Relaxed structures from a DFT study of the solute Au on the (111) surface of Ni (Fm-3m); unreconstructed, with the A step (close-packed, with a square microfacet), on the vicinal (557) surface with terraces 12.0 Å wide, one Au per 7.3 Å of step

They can include metastable forms, forms that only their symmetry keeps from distorting, and reference structures, such as a clean host or a free molecule. Many lattices were held, and may come from another functional.

A slab (1 Au and 83 Ni atoms, net moment 55 μB), relaxed in PBEsol with the first 42 atoms held:
84
Lattice="7.3442 0 0 3.6721 12.179 0 0 0 23.4" pbc="T T F"
Ni 3.06 8.304 5.503
Ni 5.508 8.304 5.503
Ni 7.956 8.304 5.503
Ni 4.284 10.395 5.851
Ni 6.732 10.395 5.851
Ni 9.18 10.395 5.851
Ni 1.836 0.308 6.199
Ni 4.284 0.308 6.199
Ni 6.732 0.308 6.199
Ni 3.06 2.399 6.546
Ni 5.508 2.399 6.546
Ni 7.956 2.399 6.546
Ni 1.836 4.49 6.894
Ni 4.284 4.49 6.894
Ni 6.732 4.49 6.894
Ni 3.06 6.582 7.242
Ni 5.508 6.582 7.242
Ni 7.956 6.582 7.242
Ni 4.284 8.673 7.59
Ni 6.732 8.673 7.59
Ni 9.18 8.673 7.59
Ni 5.508 10.764 7.938
Ni 7.956 10.764 7.938
Ni 10.404 10.764 7.938
Ni 0.612 0.677 8.286
Ni 3.06 0.677 8.286
Ni 5.508 0.677 8.286
Ni 1.836 2.768 8.634
Ni 4.284 2.768 8.634
Ni 6.732 2.768 8.634
Ni 3.06 4.859 8.982
Ni 5.508 4.859 8.982
Ni 7.956 4.859 8.982
Ni 4.284 6.951 9.33
Ni 6.732 6.951 9.33
Ni 9.18 6.951 9.33
Ni 3.06 9.042 9.678
Ni 5.508 9.042 9.678
Ni 7.956 9.042 9.678
Ni 4.284 11.133 10.026
Ni 6.732 11.133 10.026
Ni 9.18 11.133 10.026
Ni 1.836 1.046 10.365
Ni 4.284 1.046 10.365
Ni 6.732 1.045 10.367
Ni 3.06 3.136 10.712
Ni 5.508 3.135 10.712
Ni 7.957 3.135 10.712
Ni 1.835 5.232 11.074
Ni 4.285 5.232 11.074
Ni 6.732 5.229 11.071
Ni 3.06 7.312 11.425
Ni 5.509 7.312 11.418
Ni 7.956 7.312 11.418
Ni 4.284 9.403 11.774
Ni 6.732 9.404 11.761
Ni 9.18 9.403 11.774
Ni 5.508 11.5 12.107
Ni 7.956 11.5 12.107
Ni 10.404 11.502 12.116
Ni 0.612 1.413 12.441
Ni 3.06 1.414 12.441
Ni 5.508 1.413 12.441
Ni 1.836 3.523 12.78
Ni 4.284 3.523 12.78
Ni 6.732 3.521 12.779
Ni 3.06 5.601 13.196
Ni 5.514 5.603 13.196
Ni 7.95 5.603 13.196
Ni 4.311 7.637 13.486
Ni 9.153 7.637 13.486
Ni 6.732 7.688 13.479
Ni 5.557 9.787 13.837
Ni 7.908 9.787 13.837
Au 3.06 9.731 14.164
Ni 4.315 11.927 14.186
Ni 6.732 11.892 14.169
Ni 9.149 11.927 14.186
Ni 1.84 1.79 14.504
Ni 4.28 1.79 14.504
Ni 6.732 1.785 14.501
Ni 3.06 3.823 14.789
Ni 5.509 3.82 14.787
Ni 7.956 3.82 14.787

A slab (1 Au and 83 Ni atoms, net moment 55.1 μB), relaxed in PBEsol with the first 42 atoms held:
84
Lattice="7.3442 0 0 3.6721 12.179 0 0 0 23.4" pbc="T T F"
Ni 3.06 8.304 5.503
Ni 5.508 8.304 5.503
Ni 7.956 8.304 5.503
Ni 4.284 10.395 5.851
Ni 6.732 10.395 5.851
Ni 9.18 10.395 5.851
Ni 1.836 0.308 6.199
Ni 4.284 0.308 6.199
Ni 6.732 0.308 6.199
Ni 3.06 2.399 6.546
Ni 5.508 2.399 6.546
Ni 7.956 2.399 6.546
Ni 1.836 4.49 6.894
Ni 4.284 4.49 6.894
Ni 6.732 4.49 6.894
Ni 3.06 6.582 7.242
Ni 5.508 6.582 7.242
Ni 7.956 6.582 7.242
Ni 4.284 8.673 7.59
Ni 6.732 8.673 7.59
Ni 9.18 8.673 7.59
Ni 5.508 10.764 7.938
Ni 7.956 10.764 7.938
Ni 10.404 10.764 7.938
Ni 0.612 0.677 8.286
Ni 3.06 0.677 8.286
Ni 5.508 0.677 8.286
Ni 1.836 2.768 8.634
Ni 4.284 2.768 8.634
Ni 6.732 2.768 8.634
Ni 3.06 4.859 8.982
Ni 5.508 4.859 8.982
Ni 7.956 4.859 8.982
Ni 4.284 6.951 9.33
Ni 6.732 6.951 9.33
Ni 9.18 6.951 9.33
Ni 3.06 9.042 9.678
Ni 5.508 9.042 9.678
Ni 7.956 9.042 9.678
Ni 4.284 11.133 10.026
Ni 6.732 11.133 10.026
Ni 9.18 11.133 10.026
Ni 1.835 1.048 10.364
Ni 4.284 1.047 10.361
Ni 6.733 1.048 10.364
Ni 3.059 3.137 10.715
Ni 5.509 3.137 10.715
Ni 7.956 3.138 10.72
Ni 1.838 5.232 11.082
Ni 4.284 5.234 11.069
Ni 6.731 5.232 11.082
Ni 3.06 7.321 11.424
Ni 5.508 7.321 11.424
Ni 7.956 7.323 11.435
Ni 4.284 9.418 11.764
Ni 6.732 9.421 11.759
Ni 9.181 9.421 11.759
Ni 5.508 11.509 12.106
Ni 7.956 11.509 12.103
Ni 10.405 11.509 12.106
Ni 0.612 1.407 12.448
Ni 3.064 1.409 12.437
Ni 5.505 1.409 12.437
Ni 1.844 3.489 12.801
Ni 4.284 3.526 12.785
Ni 6.724 3.489 12.801
Ni 3.113 5.634 13.201
Ni 5.455 5.634 13.201
Au 7.956 5.645 13.541
Ni 4.284 7.733 13.491
Ni 6.689 7.788 13.505
Ni 9.223 7.788 13.505
Ni 3.066 9.814 13.83
Ni 5.502 9.814 13.83
Ni 7.956 9.807 13.824
Ni 4.284 11.865 14.173
Ni 6.74 11.864 14.167
Ni 9.172 11.864 14.167
Ni 1.859 1.707 14.51
Ni 6.709 1.707 14.51
Ni 4.284 1.759 14.5
Ni 3.053 3.787 14.794
Ni 5.515 3.787 14.794
Ni 7.956 3.608 14.917

A slab (1 Au and 83 Ni atoms, net moment 55.1 μB), relaxed in PBEsol with the first 42 atoms held:
84
Lattice="7.3442 0 0 3.6721 12.179 0 0 0 23.4" pbc="T T F"
Ni 3.06 8.304 5.503
Ni 5.508 8.304 5.503
Ni 7.956 8.304 5.503
Ni 4.284 10.395 5.851
Ni 6.732 10.395 5.851
Ni 9.18 10.395 5.851
Ni 1.836 0.308 6.199
Ni 4.284 0.308 6.199
Ni 6.732 0.308 6.199
Ni 3.06 2.399 6.546
Ni 5.508 2.399 6.546
Ni 7.956 2.399 6.546
Ni 1.836 4.49 6.894
Ni 4.284 4.49 6.894
Ni 6.732 4.49 6.894
Ni 3.06 6.582 7.242
Ni 5.508 6.582 7.242
Ni 7.956 6.582 7.242
Ni 4.284 8.673 7.59
Ni 6.732 8.673 7.59
Ni 9.18 8.673 7.59
Ni 5.508 10.764 7.938
Ni 7.956 10.764 7.938
Ni 10.404 10.764 7.938
Ni 0.612 0.677 8.286
Ni 3.06 0.677 8.286
Ni 5.508 0.677 8.286
Ni 1.836 2.768 8.634
Ni 4.284 2.768 8.634
Ni 6.732 2.768 8.634
Ni 3.06 4.859 8.982
Ni 5.508 4.859 8.982
Ni 7.956 4.859 8.982
Ni 4.284 6.951 9.33
Ni 6.732 6.951 9.33
Ni 9.18 6.951 9.33
Ni 3.06 9.042 9.678
Ni 5.508 9.042 9.678
Ni 7.956 9.042 9.678
Ni 4.284 11.133 10.026
Ni 6.732 11.133 10.026
Ni 9.18 11.133 10.026
Ni 1.835 1.046 10.365
Ni 4.284 1.046 10.366
Ni 6.733 1.046 10.365
Ni 3.058 3.136 10.715
Ni 5.51 3.136 10.715
Ni 7.956 3.136 10.722
Ni 1.837 5.232 11.078
Ni 4.284 5.234 11.077
Ni 6.731 5.232 11.078
Ni 3.06 7.314 11.426
Ni 5.509 7.314 11.426
Ni 7.956 7.319 11.421
Ni 4.284 9.408 11.767
Ni 6.732 9.41 11.764
Ni 9.181 9.41 11.764
Ni 5.508 11.5 12.105
Ni 7.956 11.502 12.105
Ni 10.405 11.5 12.105
Ni 0.612 1.411 12.447
Ni 3.056 1.414 12.441
Ni 5.512 1.414 12.441
Ni 1.837 3.526 12.794
Ni 4.284 3.522 12.778
Ni 6.731 3.526 12.794
Ni 3.065 5.618 13.207
Ni 5.504 5.618 13.207
Ni 7.956 5.653 13.175
Ni 4.284 7.702 13.487
Ni 6.728 7.709 13.486
Ni 9.184 7.709 13.486
Ni 3.061 9.783 13.827
Ni 5.507 9.783 13.827
Ni 7.956 9.789 13.826
Ni 4.284 11.862 14.166
Ni 6.727 11.86 14.165
Ni 9.186 11.86 14.165
Ni 1.85 1.735 14.51
Ni 4.284 1.732 14.492
Ni 6.718 1.735 14.51
Ni 3.118 3.792 14.803
Ni 5.45 3.792 14.803
Au 7.956 3.935 15.076

A slab (1 Au and 84 Ni atoms, net moment 55.8 μB), relaxed in PBEsol with the first 42 atoms held:
85
Lattice="7.3442 0 0 3.6721 12.179 0 0 0 23.4" pbc="T T F"
Ni 3.06 8.304 5.503
Ni 5.508 8.304 5.503
Ni 7.956 8.304 5.503
Ni 4.284 10.395 5.851
Ni 6.732 10.395 5.851
Ni 9.18 10.395 5.851
Ni 1.836 0.308 6.199
Ni 4.284 0.308 6.199
Ni 6.732 0.308 6.199
Ni 3.06 2.399 6.546
Ni 5.508 2.399 6.546
Ni 7.956 2.399 6.546
Ni 1.836 4.49 6.894
Ni 4.284 4.49 6.894
Ni 6.732 4.49 6.894
Ni 3.06 6.582 7.242
Ni 5.508 6.582 7.242
Ni 7.956 6.582 7.242
Ni 4.284 8.673 7.59
Ni 6.732 8.673 7.59
Ni 9.18 8.673 7.59
Ni 5.508 10.764 7.938
Ni 7.956 10.764 7.938
Ni 10.404 10.764 7.938
Ni 0.612 0.677 8.286
Ni 3.06 0.677 8.286
Ni 5.508 0.677 8.286
Ni 1.836 2.768 8.634
Ni 4.284 2.768 8.634
Ni 6.732 2.768 8.634
Ni 3.06 4.859 8.982
Ni 5.508 4.859 8.982
Ni 7.956 4.859 8.982
Ni 4.284 6.951 9.33
Ni 6.732 6.951 9.33
Ni 9.18 6.951 9.33
Ni 3.06 9.042 9.678
Ni 5.508 9.042 9.678
Ni 7.956 9.042 9.678
Ni 4.284 11.133 10.026
Ni 6.732 11.133 10.026
Ni 9.18 11.133 10.026
Ni 1.836 1.046 10.366
Ni 4.284 1.046 10.366
Ni 6.732 1.046 10.366
Ni 3.06 3.135 10.711
Ni 5.509 3.137 10.718
Ni 7.955 3.137 10.718
Ni 1.834 5.233 11.081
Ni 4.286 5.233 11.081
Ni 6.732 5.232 11.074
Ni 3.06 7.314 11.436
Ni 5.509 7.32 11.423
Ni 7.956 7.32 11.423
Ni 4.284 9.408 11.77
Ni 6.732 9.409 11.769
Ni 9.18 9.408 11.77
Ni 5.508 11.502 12.108
Ni 7.957 11.502 12.108
Ni 10.404 11.501 12.106
Ni 0.611 1.413 12.444
Ni 3.06 1.414 12.444
Ni 5.509 1.413 12.444
Ni 1.837 3.518 12.789
Ni 4.284 3.518 12.789
Ni 6.732 3.514 12.792
Ni 3.06 5.615 13.207
Ni 5.475 5.617 13.173
Ni 7.989 5.617 13.173
Ni 4.283 7.708 13.503
Ni 6.732 7.728 13.505
Ni 9.182 7.708 13.503
Ni 3.06 9.792 13.828
Ni 5.506 9.796 13.83
Ni 7.958 9.796 13.83
Ni 4.284 11.875 14.168
Ni 6.732 11.873 14.166
Ni 9.18 11.875 14.168
Ni 1.833 1.761 14.502
Ni 4.287 1.761 14.502
Ni 6.732 1.759 14.506
Ni 3.06 3.797 14.796
Ni 5.495 3.793 14.832
Ni 7.97 3.793 14.832
Au 6.732 5.974 15.361

A slab (1 Au and 84 Ni atoms, net moment 56 μB), relaxed in PBEsol with the first 42 atoms held:
85
Lattice="7.3442 0 0 3.6721 12.179 0 0 0 23.4" pbc="T T F"
Ni 3.06 8.304 5.503
Ni 5.508 8.304 5.503
Ni 7.956 8.304 5.503
Ni 4.284 10.395 5.851
Ni 6.732 10.395 5.851
Ni 9.18 10.395 5.851
Ni 1.836 0.308 6.199
Ni 4.284 0.308 6.199
Ni 6.732 0.308 6.199
Ni 3.06 2.399 6.546
Ni 5.508 2.399 6.546
Ni 7.956 2.399 6.546
Ni 1.836 4.49 6.894
Ni 4.284 4.49 6.894
Ni 6.732 4.49 6.894
Ni 3.06 6.582 7.242
Ni 5.508 6.582 7.242
Ni 7.956 6.582 7.242
Ni 4.284 8.673 7.59
Ni 6.732 8.673 7.59
Ni 9.18 8.673 7.59
Ni 5.508 10.764 7.938
Ni 7.956 10.764 7.938
Ni 10.404 10.764 7.938
Ni 0.612 0.677 8.286
Ni 3.06 0.677 8.286
Ni 5.508 0.677 8.286
Ni 1.836 2.768 8.634
Ni 4.284 2.768 8.634
Ni 6.732 2.768 8.634
Ni 3.06 4.859 8.982
Ni 5.508 4.859 8.982
Ni 7.956 4.859 8.982
Ni 4.284 6.951 9.33
Ni 6.732 6.951 9.33
Ni 9.18 6.951 9.33
Ni 3.06 9.042 9.678
Ni 5.508 9.042 9.678
Ni 7.956 9.042 9.678
Ni 4.284 11.133 10.026
Ni 6.732 11.133 10.026
Ni 9.18 11.133 10.026
Ni 1.836 1.048 10.366
Ni 4.284 1.045 10.368
Ni 6.732 1.048 10.366
Ni 3.06 3.135 10.715
Ni 5.508 3.135 10.715
Ni 7.956 3.137 10.712
Ni 1.837 5.233 11.08
Ni 4.284 5.234 11.08
Ni 6.731 5.233 11.08
Ni 3.063 7.315 11.431
Ni 5.506 7.315 11.431
Ni 7.956 7.314 11.425
Ni 4.284 9.407 11.76
Ni 6.729 9.408 11.773
Ni 9.184 9.408 11.773
Ni 5.509 11.501 12.102
Ni 7.956 11.501 12.117
Ni 10.404 11.501 12.102
Ni 0.612 1.407 12.448
Ni 3.059 1.407 12.447
Ni 5.509 1.407 12.447
Ni 1.836 3.523 12.782
Ni 4.284 3.522 12.783
Ni 6.732 3.523 12.782
Ni 3.061 5.614 13.209
Ni 5.508 5.614 13.209
Ni 7.956 5.614 13.208
Ni 4.284 7.692 13.502
Ni 6.738 7.687 13.487
Ni 9.175 7.687 13.487
Ni 3.028 9.765 13.822
Ni 5.54 9.765 13.822
Ni 7.956 9.78 13.826
Ni 4.284 11.906 14.17
Ni 6.731 11.871 14.183
Ni 9.181 11.871 14.183
Ni 1.84 1.778 14.504
Ni 4.284 1.763 14.504
Ni 6.728 1.778 14.504
Ni 3.063 3.805 14.788
Ni 5.505 3.805 14.788
Ni 7.956 3.809 14.788
Au 4.284 10.151 15.933

A slab (1 Au and 84 Ni atoms, net moment 55.9 μB), relaxed in PBEsol with the first 42 atoms held:
85
Lattice="7.3442 0 0 3.6721 12.179 0 0 0 23.4" pbc="T T F"
Ni 3.06 8.304 5.503
Ni 5.508 8.304 5.503
Ni 7.956 8.304 5.503
Ni 4.284 10.395 5.851
Ni 6.732 10.395 5.851
Ni 9.18 10.395 5.851
Ni 1.836 0.308 6.199
Ni 4.284 0.308 6.199
Ni 6.732 0.308 6.199
Ni 3.06 2.399 6.546
Ni 5.508 2.399 6.546
Ni 7.956 2.399 6.546
Ni 1.836 4.49 6.894
Ni 4.284 4.49 6.894
Ni 6.732 4.49 6.894
Ni 3.06 6.582 7.242
Ni 5.508 6.582 7.242
Ni 7.956 6.582 7.242
Ni 4.284 8.673 7.59
Ni 6.732 8.673 7.59
Ni 9.18 8.673 7.59
Ni 5.508 10.764 7.938
Ni 7.956 10.764 7.938
Ni 10.404 10.764 7.938
Ni 0.612 0.677 8.286
Ni 3.06 0.677 8.286
Ni 5.508 0.677 8.286
Ni 1.836 2.768 8.634
Ni 4.284 2.768 8.634
Ni 6.732 2.768 8.634
Ni 3.06 4.859 8.982
Ni 5.508 4.859 8.982
Ni 7.956 4.859 8.982
Ni 4.284 6.951 9.33
Ni 6.732 6.951 9.33
Ni 9.18 6.951 9.33
Ni 3.06 9.042 9.678
Ni 5.508 9.042 9.678
Ni 7.956 9.042 9.678
Ni 4.284 11.133 10.026
Ni 6.732 11.133 10.026
Ni 9.18 11.133 10.026
Ni 1.836 1.047 10.365
Ni 4.284 1.048 10.364
Ni 6.732 1.048 10.364
Ni 3.06 3.137 10.713
Ni 5.508 3.133 10.715
Ni 7.956 3.137 10.713
Ni 1.836 5.235 11.081
Ni 4.285 5.234 11.08
Ni 6.731 5.234 11.08
Ni 3.059 7.313 11.43
Ni 5.508 7.318 11.441
Ni 7.957 7.313 11.43
Ni 4.283 9.408 11.771
Ni 6.734 9.408 11.771
Ni 9.18 9.41 11.752
Ni 5.508 11.5 12.106
Ni 7.955 11.499 12.106
Ni 10.405 11.499 12.106
Ni 0.612 1.411 12.441
Ni 3.06 1.411 12.441
Ni 5.508 1.404 12.446
Ni 1.836 3.52 12.782
Ni 4.285 3.521 12.783
Ni 6.731 3.521 12.783
Ni 3.064 5.605 13.207
Ni 5.508 5.613 13.211
Ni 7.952 5.605 13.207
Ni 4.287 7.694 13.505
Ni 6.729 7.694 13.505
Ni 9.18 7.67 13.484
Ni 3.085 9.801 13.83
Ni 5.508 9.791 13.824
Ni 7.931 9.801 13.83
Ni 4.286 11.884 14.167
Ni 6.73 11.884 14.167
Ni 9.18 11.874 14.182
Ni 1.836 1.763 14.502
Ni 4.284 1.761 14.503
Ni 6.732 1.761 14.503
Ni 3.06 3.796 14.787
Ni 5.508 3.798 14.787
Ni 7.956 3.796 14.787
Au 9.18 8.761 15.72
